Relaxed structures from a DFT study of interstitial F in CaF2 (Fm-3m)

They can include metastable forms and reference structures, such as a clean host or a free molecule. Learned potentials proposed many of the starting structures, and made any amorphous part.

The perfect supercell (40 Ca and 80 F atoms), relaxed in HSE06:
120
Lattice="-5.4676 8.2014 8.2014 -8.2014 8.2014 -5.4676 -8.2014 -5.4676 8.2014" pbc="T T T"
F -6.835 6.835 -4.1
Ca -8.202 5.468 -2.734
F -6.835 4.101 -1.367
F -4.101 4.101 -1.367
F -9.568 6.835 -1.367
F -6.835 6.835 -1.367
F -9.568 9.568 -1.367
Ca 0 0 0
Ca -8.202 2.734 0
Ca -2.734 2.734 0
Ca -10.935 5.468 0
Ca -5.468 5.468 0
Ca -8.202 8.201 0
Ca -10.935 10.935 0
F -6.835 1.367 1.367
F -4.101 1.367 1.367
F -1.367 1.367 1.367
F -12.302 4.101 1.367
F -9.568 4.101 1.367
F -6.835 4.101 1.367
F -4.101 4.101 1.367
F -12.302 6.835 1.367
F -9.568 6.835 1.367
F -6.835 6.835 1.367
F -12.302 9.568 1.367
F -9.568 9.568 1.367
F -12.302 12.302 1.367
Ca -8.202 0 2.734
Ca -2.734 0 2.734
Ca -10.935 2.734 2.734
Ca -5.468 2.734 2.734
Ca -13.669 5.468 2.734
Ca -8.202 5.468 2.734
Ca -10.935 8.201 2.734
Ca -13.669 10.935 2.734
F -6.835 -1.367 4.101
F -4.101 -1.367 4.101
F -12.302 1.367 4.101
F -9.568 1.367 4.101
F -6.835 1.367 4.101
F -4.101 1.367 4.101
F -15.036 4.101 4.101
F -12.302 4.101 4.101
F -9.568 4.101 4.101
F -6.835 4.101 4.101
F -4.101 4.101 4.101
F -15.036 6.835 4.101
F -12.302 6.835 4.101
F -9.568 6.835 4.101
F -6.835 6.835 4.101
F -15.036 9.568 4.101
F -12.302 9.568 4.101
F -9.568 9.568 4.101
F -15.036 12.302 4.101
F -12.302 12.302 4.101
F -15.036 15.036 4.101
Ca -8.202 -2.734 5.468
Ca -10.935 0 5.468
Ca -5.468 0 5.468
Ca -13.669 2.734 5.468
Ca -8.202 2.734 5.468
Ca -16.403 5.468 5.468
Ca -10.935 5.468 5.468
Ca -5.468 5.468 5.468
Ca -13.669 8.201 5.468
Ca -8.202 8.201 5.468
Ca -16.403 10.935 5.468
Ca -10.935 10.935 5.468
F -6.835 -4.101 6.835
F -9.568 -1.367 6.835
F -6.835 -1.367 6.835
F -12.302 1.367 6.835
F -9.568 1.367 6.835
F -6.835 1.367 6.835
F -15.036 4.101 6.835
F -12.302 4.101 6.835
F -9.568 4.101 6.835
F -6.835 4.101 6.835
F -17.77 6.835 6.835
F -15.036 6.835 6.835
F -12.302 6.835 6.835
F -9.568 6.835 6.835
F -6.835 6.835 6.835
F -17.77 9.568 6.835
F -15.036 9.568 6.835
F -12.302 9.568 6.835
F -9.568 9.568 6.835
F -17.77 12.302 6.835
F -15.036 12.302 6.835
Ca -8.202 0 8.202
Ca -10.935 2.734 8.202
Ca -13.669 5.468 8.202
Ca -8.201 5.468 8.202
Ca -16.403 8.201 8.202
Ca -10.935 8.201 8.202
Ca -19.137 10.935 8.202
F -9.568 -1.367 9.568
F -12.302 1.367 9.569
F -9.568 1.367 9.568
F -15.036 4.101 9.569
F -12.302 4.101 9.569
F -9.568 4.101 9.568
F -17.77 6.835 9.569
F -15.036 6.835 9.569
F -12.302 6.835 9.569
F -9.568 6.835 9.568
F -20.504 9.568 9.569
F -17.77 9.568 9.569
F -15.036 9.568 9.569
Ca -10.935 0 10.935
Ca -13.669 2.734 10.935
Ca -16.403 5.468 10.935
Ca -10.935 5.468 10.935
Ca -19.137 8.201 10.935
F -12.302 1.367 12.302
F -15.036 4.101 12.302
F -12.302 4.101 12.302
F -17.77 6.835 12.302
F -15.036 6.835 12.302
F -15.036 4.101 15.036

A periodic cell (40 Ca and 81 F atoms, net moment 1 μB), relaxed in HSE06:
121
Lattice="-5.4676 8.2014 8.2014 -8.2014 8.2014 -5.4676 -8.2014 -5.4676 8.2014" pbc="T T T"
F -6.831 6.834 -4.103
Ca -8.191 5.47 -2.733
F -6.833 4.101 -1.368
F -4.109 4.099 -1.368
F -9.519 6.84 -1.37
F -6.81 6.837 -1.372
F -9.563 9.574 -1.362
Ca -8.205 2.749 -0.01
Ca -2.743 2.734 0.006
Ca -10.942 5.493 -0.021
Ca -5.467 5.462 -0.006
Ca -8.196 8.202 -0.002
Ca -10.926 10.942 0.006
F -12.326 4.125 1.345
F -6.848 1.371 1.363
F -4.105 1.359 1.377
F -1.358 1.378 1.365
F -9.586 4.11 1.356
F -6.841 4.095 1.367
F -4.111 4.091 1.369
F -9.561 6.84 1.364
F -6.844 6.82 1.354
F -12.259 6.88 1.422
F -12.278 9.585 1.388
F -9.551 9.576 1.376
F -12.298 12.304 1.369
Ca -2.707 0.02 2.718
Ca -5.468 2.721 2.742
Ca -10.957 2.755 2.723
Ca -13.692 5.492 2.732
Ca -8.211 5.458 2.727
Ca -13.66 10.944 2.74
Ca -13.672 16.384 2.749
Ca -10.915 8.212 2.757
F -3.987 -1.289 4.023
F -6.791 -1.408 4.144
F -6.839 1.294 4.1
F -12.301 1.371 4.095
F -9.579 1.376 4.085
F -4.103 1.39 4.124
F -15.035 4.104 4.116
F -12.31 4.112 4.082
F -9.573 4.099 4.094
F -6.839 4.067 4.097
F -4.103 4.09 4.101
F -15.038 6.839 4.15
F -12.305 6.839 4.129
F -9.569 6.831 4.1
F -6.845 6.814 4.094
F -15.031 9.569 4.102
F -12.301 9.573 4.114
F -9.57 9.574 4.113
F -15.019 12.304 4.097
F -12.28 12.306 4.102
F -15.036 15.032 4.099
F -5.679 -2.523 5.258
Ca -10.926 -0.004 5.466
Ca -5.411 0.014 5.528
Ca -13.665 2.738 5.464
Ca -8.197 2.723 5.466
Ca -16.395 5.472 5.478
Ca -10.938 5.465 5.466
Ca -5.467 5.458 5.465
Ca -13.665 8.2 5.482
Ca -8.208 8.19 5.472
Ca -16.384 10.922 5.46
Ca -10.931 10.935 5.473
F -9.6 -1.387 6.833
F -12.287 1.362 6.825
F -9.558 1.359 6.828
F -6.812 1.396 6.833
F -15.029 4.104 6.847
F -12.301 4.1 6.818
F -9.566 4.092 6.822
F -6.833 4.104 6.83
F -17.77 6.835 6.837
F -9.573 6.828 6.825
F -6.835 6.829 6.83
F -17.777 9.558 6.831
F -15.036 9.57 6.836
F -12.302 9.569 6.843
F -9.576 9.562 6.846
F -17.724 12.257 6.788
F -15.025 12.311 6.829
F -6.88 -4.146 6.881
F -6.917 -1.289 6.948
F -15.034 6.838 6.859
F -12.3 6.832 6.873
Ca -8.222 0.018 8.229
Ca -10.936 2.728 8.187
Ca -13.663 5.466 8.214
Ca -8.195 5.463 8.189
Ca -16.418 8.208 8.193
Ca -10.935 8.194 8.213
Ca -19.16 10.942 8.178
F -12.279 4.099 9.534
F -9.547 4.086 9.545
F -9.57 6.816 9.538
F -9.578 -1.365 9.574
F -12.308 1.358 9.556
F -9.581 1.373 9.574
F -15.025 4.102 9.577
F -17.765 6.844 9.574
F -15.042 6.847 9.572
F -12.306 6.835 9.644
F -20.505 9.556 9.562
F -17.779 9.587 9.559
F -15.051 9.584 9.557
Ca -10.945 -0.006 10.937
Ca -13.69 2.702 10.915
Ca -10.878 5.411 10.919
Ca -16.389 5.467 10.944
Ca -19.131 8.207 10.931
Ca -13.718 8.249 10.89
F -12.383 3.991 12.218
F -12.31 1.326 12.297
F -15.064 4.095 12.322
F -17.736 6.837 12.303
F -14.962 6.836 12.304
Ca -13.684 5.41 13.726
F -15.056 4.083 15.051

A periodic cell (40 Ca and 81 F atoms, charge -1), relaxed in HSE06:
121
Lattice="-5.4676 8.2014 8.2014 -8.2014 8.2014 -5.4676 -8.2014 -5.4676 8.2014" pbc="T T T"
F -6.829 6.834 -4.101
Ca -8.212 5.481 -2.739
F -6.838 4.109 -1.375
F -4.098 4.109 -1.375
F -9.554 6.835 -1.37
F -6.825 6.832 -1.369
F -9.556 9.567 -1.368
Ca -0.011 -0.005 0.013
Ca -2.716 2.758 -0.02
Ca -10.918 5.448 0.024
Ca -5.465 5.459 0.012
Ca -8.215 8.196 -0.014
Ca -10.911 10.957 0.022
F -6.924 1.458 1.277
F -4.01 1.457 1.276
F -1.352 1.364 1.368
F -12.299 4.093 1.375
F -9.561 4.096 1.377
F -6.829 4.117 1.364
F -4.098 4.113 1.367
F -12.3 6.835 1.38
F -9.558 6.832 1.369
F -6.83 6.844 1.363
F -12.3 9.567 1.38
F -9.561 9.574 1.37
F -12.299 12.308 1.373
Ca -8.068 -0.001 2.733
F -5.467 0.001 2.733
Ca -2.869 0.001 2.735
Ca -5.467 2.599 2.734
Ca -10.925 2.721 2.739
Ca -13.666 5.479 2.726
Ca -8.179 5.462 2.737
Ca -10.945 8.203 2.72
Ca -13.664 10.915 2.726
F -12.309 1.367 4.101
F -9.585 1.37 4.103
F -15.026 4.098 4.098
F -12.298 4.102 4.103
F -9.573 4.112 4.107
F -6.832 4.116 4.096
F -4.099 4.113 4.1
F -15.032 6.83 4.11
F -12.302 6.837 4.1
F -9.569 6.837 4.091
F -6.834 6.845 4.098
F -15.035 9.566 4.111
F -12.303 9.566 4.102
F -9.573 9.572 4.091
F -15.032 12.291 4.095
F -12.306 12.301 4.099
F -15.02 15.033 4.098
F -6.925 -1.456 4.19
F -4.012 -1.458 4.19
F -6.927 1.456 4.191
F -4.01 1.457 4.192
Ca -5.468 0 5.334
Ca -5.463 5.459 5.447
Ca -10.925 0.005 5.455
Ca -13.664 2.731 5.465
Ca -8.226 2.754 5.487
Ca -16.416 5.453 5.463
Ca -10.94 5.488 5.476
Ca -13.66 8.2 5.482
Ca -8.224 8.199 5.473
Ca -16.425 10.94 5.465
Ca -10.938 10.924 5.476
F -6.838 -4.109 6.843
F -9.561 -1.356 6.83
F -12.298 1.369 6.836
F -9.573 1.373 6.846
F -15.04 4.086 6.82
F -12.306 4.095 6.829
F -9.579 4.109 6.842
F -6.824 4.093 6.827
F -17.762 6.837 6.84
F -15.044 6.829 6.832
F -12.304 6.836 6.823
F -9.571 6.839 6.819
F -6.83 6.829 6.823
F -17.774 9.559 6.839
F -15.046 9.571 6.833
F -12.305 9.568 6.822
F -9.574 9.571 6.818
F -17.776 12.286 6.837
F -15.044 12.307 6.824
F -6.829 -1.369 6.85
F -6.833 1.363 6.851
Ca -8.179 0.003 8.196
Ca -10.94 2.742 8.222
Ca -13.694 5.446 8.18
Ca -8.177 5.448 8.182
Ca -16.39 8.207 8.216
Ca -19.14 10.943 8.19
Ca -13.686 10.955 8.177
Ca -10.935 8.202 8.336
F -12.392 6.745 9.478
F -9.477 6.744 9.478
F -9.558 -1.365 9.566
F -12.302 1.367 9.571
F -9.569 1.357 9.571
F -15.044 4.098 9.563
F -12.304 4.089 9.57
F -9.571 4.085 9.573
F -17.766 6.849 9.583
F -15.049 6.836 9.57
F -20.508 9.566 9.567
F -17.78 9.571 9.571
F -15.051 9.568 9.571
Ca -10.945 -0.014 10.936
Ca -13.66 2.748 10.934
Ca -16.39 5.482 10.941
Ca -10.936 5.601 10.935
Ca -19.143 8.204 10.938
F -12.303 1.367 12.299
F -15.046 4.099 12.305
F -12.305 4.088 12.302
F -17.78 6.837 12.305
F -15.051 6.838 12.301
Ca -13.686 5.443 13.689
F -15.044 4.091 15.041

The perfect supercell (40 Ca and 80 F atoms), relaxed in DD-r2SCAN (45.6% exact exchange):
120
Lattice="-5.4035 8.1053 8.1053 -8.1053 8.1053 -5.4035 -8.1053 -5.4035 8.1053" pbc="T T T"
F -6.754 6.755 -4.052
Ca -8.105 5.404 -2.702
F -6.754 4.053 -1.351
F -4.053 4.053 -1.351
F -9.456 6.755 -1.351
F -6.754 6.754 -1.351
F -9.456 9.456 -1.351
Ca 0 0 0
Ca -8.105 2.702 0
Ca -2.702 2.702 0
Ca -10.807 5.404 0
Ca -5.404 5.404 0
Ca -8.105 8.105 0
Ca -10.807 10.807 0
F -6.755 1.351 1.351
F -4.053 1.351 1.351
F -1.351 1.351 1.351
F -12.158 4.053 1.351
F -9.456 4.053 1.351
F -6.755 4.053 1.351
F -4.053 4.053 1.351
F -12.158 6.754 1.351
F -9.456 6.755 1.351
F -6.755 6.754 1.351
F -12.158 9.456 1.351
F -9.456 9.456 1.351
F -12.158 12.158 1.351
Ca -8.105 0 2.702
Ca -2.702 0 2.702
Ca -10.807 2.702 2.702
Ca -5.404 2.702 2.702
Ca -13.509 5.404 2.702
Ca -8.105 5.404 2.702
Ca -10.807 8.105 2.702
Ca -13.509 10.807 2.702
F -6.755 -1.351 4.053
F -4.053 -1.351 4.053
F -12.158 1.351 4.053
F -9.456 1.351 4.053
F -6.755 1.351 4.053
F -4.053 1.351 4.053
F -14.86 4.053 4.053
F -12.158 4.053 4.053
F -9.456 4.053 4.053
F -6.755 4.053 4.053
F -4.053 4.053 4.053
F -14.86 6.755 4.053
F -12.158 6.755 4.053
F -9.456 6.754 4.053
F -6.755 6.754 4.053
F -14.86 9.456 4.053
F -12.158 9.456 4.053
F -9.456 9.456 4.053
F -14.86 12.158 4.053
F -12.158 12.158 4.053
F -14.86 14.86 4.053
Ca -8.105 -2.702 5.404
Ca -10.807 0 5.404
Ca -5.404 0 5.404
Ca -13.509 2.702 5.404
Ca -8.105 2.702 5.404
Ca -16.211 5.404 5.404
Ca -10.807 5.404 5.404
Ca -5.404 5.404 5.404
Ca -13.509 8.105 5.404
Ca -8.105 8.105 5.404
Ca -16.211 10.807 5.404
Ca -10.807 10.807 5.404
F -6.755 -4.053 6.755
F -9.456 -1.351 6.755
F -6.755 -1.351 6.755
F -12.158 1.351 6.755
F -9.456 1.351 6.755
F -6.755 1.351 6.755
F -14.86 4.053 6.755
F -12.158 4.053 6.755
F -9.456 4.053 6.755
F -6.754 4.053 6.755
F -17.562 6.755 6.755
F -14.86 6.755 6.755
F -12.158 6.755 6.755
F -9.456 6.754 6.755
F -6.755 6.754 6.755
F -17.562 9.456 6.755
F -14.86 9.456 6.755
F -12.158 9.456 6.755
F -9.456 9.456 6.755
F -17.562 12.158 6.755
F -14.86 12.158 6.755
Ca -8.105 0 8.106
Ca -10.807 2.702 8.106
Ca -13.509 5.404 8.106
Ca -8.105 5.404 8.106
Ca -16.211 8.105 8.105
Ca -10.807 8.105 8.106
Ca -18.912 10.807 8.106
F -9.456 -1.351 9.456
F -12.158 1.351 9.456
F -9.456 1.351 9.456
F -14.86 4.053 9.456
F -12.158 4.053 9.456
F -9.456 4.053 9.456
F -17.562 6.755 9.456
F -14.86 6.754 9.456
F -12.158 6.754 9.456
F -9.456 6.754 9.456
F -20.263 9.456 9.456
F -17.562 9.456 9.456
F -14.86 9.456 9.456
Ca -10.807 0 10.807
Ca -13.509 2.702 10.807
Ca -16.211 5.404 10.807
Ca -10.807 5.404 10.807
Ca -18.912 8.105 10.807
F -12.158 1.351 12.158
F -14.86 4.053 12.158
F -12.158 4.053 12.158
F -17.562 6.754 12.158
F -14.86 6.754 12.158
F -14.86 4.053 14.86

A periodic cell (40 Ca and 81 F atoms, net moment 1 μB), relaxed in DD-r2SCAN (45.6% exact exchange):
121
Lattice="-5.4035 8.1053 8.1053 -8.1053 8.1053 -5.4035 -8.1053 -5.4035 8.1053" pbc="T T T"
F -6.752 6.756 -4.056
Ca -8.098 5.405 -2.703
F -6.754 4.052 -1.351
F -4.059 4.053 -1.352
F -9.424 6.763 -1.357
F -6.741 6.758 -1.356
F -9.453 9.463 -1.348
Ca -8.109 2.706 -0.001
Ca -2.711 2.703 0.003
Ca -10.799 5.43 -0.024
Ca -5.406 5.4 -0.006
Ca -8.102 8.109 -0.003
Ca -10.801 10.816 0.004
F -1.346 1.361 1.348
F -12.197 4.092 1.313
F -9.479 4.059 1.341
F -6.763 6.742 1.339
F -9.447 6.761 1.346
F -6.761 1.347 1.355
F -4.056 1.349 1.355
F -6.764 4.047 1.351
F -4.064 4.047 1.352
F -12.115 6.804 1.4
F -12.144 9.477 1.365
F -9.447 9.465 1.356
F -12.156 12.162 1.352
Ca -8.114 0.008 2.697
Ca -2.684 0.019 2.686
Ca -10.82 2.714 2.691
Ca -5.406 2.695 2.706
Ca -13.534 5.429 2.713
Ca -8.115 5.398 2.696
Ca -10.793 8.119 2.719
Ca -13.504 10.815 2.706
Ca -13.517 16.197 2.713
F -3.973 -1.286 3.988
F -12.156 1.357 4.046
F -9.46 1.353 4.044
F -6.761 4.034 4.049
F -12.166 4.062 4.029
F -9.463 4.05 4.045
F -6.766 6.741 4.047
F -14.851 12.16 4.05
F -6.702 -1.403 4.107
F -6.752 1.31 4.059
F -4.052 1.371 4.066
F -4.056 4.047 4.053
F -14.862 4.059 4.067
F -14.867 6.763 4.089
F -12.165 6.76 4.074
F -9.46 6.753 4.05
F -14.855 9.457 4.054
F -12.158 9.462 4.064
F -9.457 9.464 4.062
F -12.146 12.163 4.053
F -14.861 14.856 4.051
F -5.509 -2.597 5.301
Ca -10.804 -0.001 5.401
Ca -5.369 0.019 5.442
Ca -13.508 2.706 5.399
Ca -8.106 2.696 5.401
Ca -16.21 5.41 5.413
Ca -10.812 5.403 5.4
Ca -5.408 5.396 5.4
Ca -13.507 8.108 5.416
Ca -8.113 8.099 5.406
Ca -16.197 10.797 5.395
Ca -10.806 10.809 5.408
F -12.154 1.349 6.745
F -9.458 4.049 6.741
F -12.159 4.054 6.738
F -9.462 6.751 6.747
F -17.518 12.115 6.705
F -6.803 -4.096 6.799
F -9.481 -1.36 6.757
F -6.822 -1.286 6.837
F -9.455 1.349 6.75
F -6.745 1.374 6.757
F -14.856 4.057 6.761
F -6.755 4.055 6.75
F -17.562 6.756 6.759
F -14.859 6.758 6.773
F -12.158 6.754 6.776
F -6.757 6.751 6.75
F -17.569 9.445 6.752
F -14.861 9.459 6.759
F -12.16 9.458 6.763
F -9.466 9.453 6.76
F -14.847 12.165 6.751
Ca -8.125 0.017 8.125
Ca -10.811 2.699 8.093
Ca -13.506 5.403 8.112
Ca -8.103 5.4 8.095
Ca -16.215 8.111 8.106
Ca -10.808 8.101 8.112
Ca -18.938 10.799 8.08
F -12.163 1.344 9.445
F -12.148 4.049 9.429
F -9.445 4.043 9.431
F -9.455 6.745 9.433
F -20.266 9.444 9.448
F -17.569 9.479 9.448
F -9.466 -1.349 9.462
F -9.468 1.357 9.461
F -14.857 4.053 9.459
F -12.155 6.749 9.499
F -17.556 6.766 9.461
F -14.858 6.76 9.464
F -14.863 9.46 9.459
Ca -10.815 -0.005 10.807
Ca -13.529 2.679 10.787
Ca -16.204 5.406 10.813
Ca -10.773 5.368 10.787
Ca -18.91 8.111 10.804
F -12.169 1.322 12.149
F -12.225 3.973 12.089
F -14.882 4.047 12.168
F -17.546 6.759 12.158
F -14.82 6.75 12.166
Ca -13.529 5.368 13.545
F -14.883 4.041 14.87

A periodic cell (40 Ca and 81 F atoms, charge -1), relaxed in DD-r2SCAN (45.6% exact exchange):
121
Lattice="-5.4035 8.1053 8.1053 -8.1053 8.1053 -5.4035 -8.1053 -5.4035 8.1053" pbc="T T T"
F -6.748 6.754 -4.053
Ca -8.115 5.415 -2.707
F -6.757 4.061 -1.359
F -4.049 4.061 -1.359
F -9.444 6.755 -1.353
F -6.745 6.751 -1.353
F -9.446 9.455 -1.352
Ca -0.01 -0.005 0.012
Ca -2.684 2.725 -0.019
Ca -10.789 5.384 0.024
Ca -5.4 5.395 0.011
Ca -8.118 8.1 -0.013
Ca -10.782 10.828 0.022
F -6.841 1.438 1.264
F -3.965 1.438 1.264
F -6.748 4.066 1.349
F -6.75 6.763 1.348
F -1.339 1.348 1.352
F -12.154 4.044 1.36
F -9.448 4.048 1.362
F -4.05 4.063 1.351
F -12.156 6.754 1.361
F -9.445 6.751 1.355
F -12.155 9.454 1.36
F -9.447 9.461 1.355
F -12.153 12.164 1.357
Ca -7.972 -0.001 2.701
F -5.403 0 2.702
Ca -2.834 0.001 2.703
Ca -5.403 2.57 2.702
Ca -10.795 2.69 2.707
Ca -13.506 5.414 2.694
Ca -8.084 5.397 2.705
Ca -10.815 8.106 2.689
Ca -13.503 10.788 2.693
F -14.851 4.051 4.05
F -6.751 4.064 4.049
F -9.456 6.756 4.044
F -9.459 9.46 4.044
F -14.854 12.146 4.047
F -6.841 -1.438 4.14
F -3.965 -1.438 4.14
F -12.163 1.351 4.053
F -9.468 1.352 4.054
F -6.842 1.438 4.14
F -3.965 1.439 4.141
F -12.154 4.054 4.055
F -9.461 4.064 4.059
F -4.05 4.062 4.051
F -14.855 6.751 4.061
F -12.157 6.757 4.052
F -6.753 6.763 4.051
F -14.858 9.454 4.062
F -12.157 9.453 4.053
F -12.16 12.157 4.051
F -14.846 14.858 4.052
Ca -5.403 0 5.272
Ca -10.795 0.005 5.392
Ca -13.504 2.699 5.401
Ca -8.128 2.721 5.423
Ca -16.223 5.391 5.399
Ca -10.811 5.423 5.413
Ca -5.398 5.395 5.385
Ca -13.5 8.105 5.417
Ca -8.125 8.102 5.41
Ca -16.231 10.813 5.401
Ca -10.809 10.796 5.412
F -9.448 -1.34 6.75
F -14.865 4.038 6.74
F -12.161 4.046 6.748
F -6.742 4.045 6.747
F -6.748 6.748 6.743
F -12.159 6.756 6.745
F -9.458 6.758 6.743
F -12.159 9.456 6.745
F -9.461 9.458 6.742
F -14.867 12.163 6.744
F -6.757 -4.061 6.763
F -6.748 -1.353 6.768
F -6.751 1.347 6.767
F -12.154 1.352 6.756
F -9.461 1.357 6.766
F -9.467 4.06 6.762
F -14.867 6.749 6.75
F -17.552 6.759 6.76
F -17.565 9.448 6.758
F -14.869 9.459 6.751
F -17.566 12.145 6.757
Ca -8.084 0.003 8.1
Ca -10.811 2.71 8.125
Ca -13.532 5.382 8.084
Ca -8.081 5.384 8.086
Ca -16.197 8.11 8.118
Ca -18.914 10.815 8.095
Ca -13.525 10.826 8.082
Ca -10.807 8.105 8.238
F -12.244 6.667 9.369
F -9.367 6.667 9.369
F -9.445 -1.347 9.453
F -9.456 1.342 9.458
F -12.157 1.35 9.459
F -14.867 4.048 9.451
F -12.159 4.043 9.458
F -9.458 4.041 9.46
F -17.555 6.769 9.471
F -14.868 6.755 9.458
F -20.266 9.454 9.455
F -17.569 9.459 9.458
F -14.87 9.455 9.459
Ca -10.815 -0.013 10.808
Ca -13.5 2.715 10.807
Ca -16.197 5.416 10.812
Ca -10.807 5.536 10.807
Ca -18.916 8.108 10.81
F -12.157 1.351 12.155
F -14.869 4.049 12.161
F -12.159 4.043 12.158
F -17.569 6.756 12.161
F -14.871 6.757 12.157
Ca -13.525 5.38 13.528
F -14.867 4.042 14.865

The perfect supercell (40 Ca and 80 F atoms), relaxed in r2SCAN:
120
Lattice="-5.4383 8.1575 8.1575 -8.1575 8.1575 -5.4383 -8.1575 -5.4383 8.1575" pbc="T T T"
F -6.798 6.798 -4.079
Ca -8.158 5.438 -2.719
F -6.798 4.079 -1.359
F -4.079 4.079 -1.359
F -9.517 6.798 -1.359
F -6.798 6.798 -1.359
F -9.517 9.517 -1.359
Ca 0 0 0
Ca -8.158 2.719 0
Ca -2.719 2.719 0
Ca -10.877 5.438 0
Ca -5.438 5.438 0
Ca -8.158 8.158 0
Ca -10.877 10.877 0
F -6.798 1.36 1.36
F -4.079 1.36 1.36
F -1.36 1.36 1.36
F -12.236 4.079 1.36
F -9.517 4.079 1.36
F -6.798 4.079 1.36
F -4.079 4.079 1.36
F -12.236 6.798 1.36
F -9.517 6.798 1.36
F -6.798 6.798 1.36
F -12.236 9.517 1.36
F -9.517 9.517 1.36
F -12.236 12.236 1.36
Ca -8.158 0 2.719
Ca -2.719 0 2.719
Ca -10.877 2.719 2.719
Ca -5.438 2.719 2.719
Ca -13.596 5.438 2.719
Ca -8.158 5.438 2.719
Ca -10.877 8.158 2.719
Ca -13.596 10.877 2.719
F -6.798 -1.36 4.079
F -4.079 -1.36 4.079
F -12.236 1.36 4.079
F -9.517 1.36 4.079
F -6.798 1.36 4.079
F -4.079 1.36 4.079
F -14.955 4.079 4.079
F -12.236 4.079 4.079
F -9.517 4.079 4.079
F -6.798 4.079 4.079
F -4.079 4.079 4.079
F -14.955 6.798 4.079
F -12.236 6.798 4.079
F -9.517 6.798 4.079
F -6.798 6.798 4.079
F -14.955 9.517 4.079
F -12.236 9.517 4.079
F -9.517 9.517 4.079
F -14.955 12.236 4.079
F -12.236 12.236 4.079
F -14.955 14.955 4.079
Ca -8.158 -2.719 5.439
Ca -10.877 0 5.439
Ca -5.438 0 5.439
Ca -13.596 2.719 5.439
Ca -8.158 2.719 5.439
Ca -16.315 5.438 5.439
Ca -10.877 5.438 5.439
Ca -5.438 5.438 5.439
Ca -13.596 8.158 5.439
Ca -8.158 8.158 5.439
Ca -16.315 10.877 5.439
Ca -10.877 10.877 5.439
F -6.798 -4.079 6.798
F -9.517 -1.36 6.798
F -6.798 -1.36 6.798
F -12.236 1.36 6.798
F -9.517 1.36 6.798
F -6.798 1.36 6.798
F -14.955 4.079 6.798
F -12.236 4.079 6.798
F -9.517 4.079 6.798
F -6.798 4.079 6.798
F -17.675 6.798 6.798
F -14.955 6.798 6.798
F -12.236 6.798 6.798
F -9.517 6.798 6.798
F -6.798 6.798 6.798
F -17.675 9.517 6.798
F -14.955 9.517 6.798
F -12.236 9.517 6.798
F -9.517 9.517 6.798
F -17.675 12.236 6.798
F -14.955 12.236 6.798
Ca -8.158 0 8.158
Ca -10.877 2.719 8.158
Ca -13.596 5.438 8.158
Ca -8.158 5.438 8.158
Ca -16.315 8.158 8.158
Ca -10.877 8.158 8.158
Ca -19.034 10.877 8.158
F -9.517 -1.36 9.517
F -12.236 1.36 9.517
F -9.517 1.36 9.517
F -14.955 4.079 9.517
F -12.236 4.079 9.517
F -9.517 4.079 9.517
F -17.675 6.798 9.517
F -14.955 6.798 9.517
F -12.236 6.798 9.517
F -9.517 6.798 9.517
F -20.394 9.517 9.517
F -17.675 9.517 9.517
F -14.955 9.517 9.517
Ca -10.877 0 10.877
Ca -13.596 2.719 10.877
Ca -16.315 5.438 10.877
Ca -10.877 5.438 10.877
Ca -19.034 8.158 10.877
F -12.236 1.36 12.236
F -14.955 4.079 12.236
F -12.236 4.079 12.236
F -17.675 6.798 12.236
F -14.955 6.798 12.236
F -14.955 4.079 14.956
